Relaxed crystal structures

SrFe2O4 (Cmmm), relaxed in r2SCAN+U:
{"group": "Cmmm", "cell": {"a": 4.269, "b": 11.984, "c": 3.486}, "sites": [["Sr", "2a", 0, 0, 0], ["Fe", "4j", 0.5, 0.1751, 0.5], ["O", "4i", 0.5, 0.1141, 0], ["O", "4j", 0, 0.1653, 0.5]]}

SrFeO2Cl (Cmcm), relaxed in r2SCAN+U:
{"group": "Cmcm", "cell": {"a": 3.738, "b": 20.166, "c": 4.187}, "sites": [["Sr", "4c", 0, 0.3615, 0.25], ["Fe", "4c", 0, 0.0459, 0.25], ["O", "4c", 0, 0.9494, 0.25], ["O", "4c", 0, 0.5722, 0.25], ["Cl", "4c", 0, 0.1971, 0.25]]}

Sr2Fe2O5 (Pmmm), relaxed in r2SCAN+U:
{"group": "Pmmm", "cell": {"a": 3.886, "b": 3.775, "c": 7.891}, "sites": [["Sr", "2t", 0.5, 0.5, 0.2345], ["Fe", "1a", 0, 0, 0], ["Fe", "1c", 0, 0, 0.5], ["O", "1b", 0.5, 0, 0], ["O", "1e", 0, 0.5, 0], ["O", "1d", 0.5, 0, 0.5], ["O", "2q", 0, 0, 0.2653]]}

SrFe2O3Cl2 (Immm), relaxed in r2SCAN+U:
{"group": "Immm", "cell": {"a": 3.789, "b": 3.809, "c": 18.852}, "sites": [["Sr", "2a", 0, 0, 0], ["Fe", "4i", 0.5, 0.5, 0.1072], ["O", "2c", 0.5, 0.5, 0], ["O", "4j", 0, 0.5, 0.0971], ["Cl", "4j", 0.5, 0, 0.1792]]}

Sr2Fe2O5 (I4/mmm), relaxed in r2SCAN+U:
{"group": "I4/mmm", "cell": {"a": 6.382, "c": 8.591}, "sites": [["Sr", "4d", 0, 0.5, 0.25], ["Fe", "4e", 0, 0, 0.2081], ["O", "2a", 0, 0, 0], ["O", "8f", 0.25, 0.25, 0.25]]}

SrFe2O4 (F-43m), relaxed in r2SCAN+U:
{"group": "F-43m", "cell": {"a": 8.369}, "sites": [["Sr", "4b", 0.5, 0.5, 0.5], ["Fe", "4a", 0, 0, 0], ["Fe", "4c", 0.25, 0.25, 0.25], ["O", "16e", 0.1254, 0.1254, 0.1254]]}
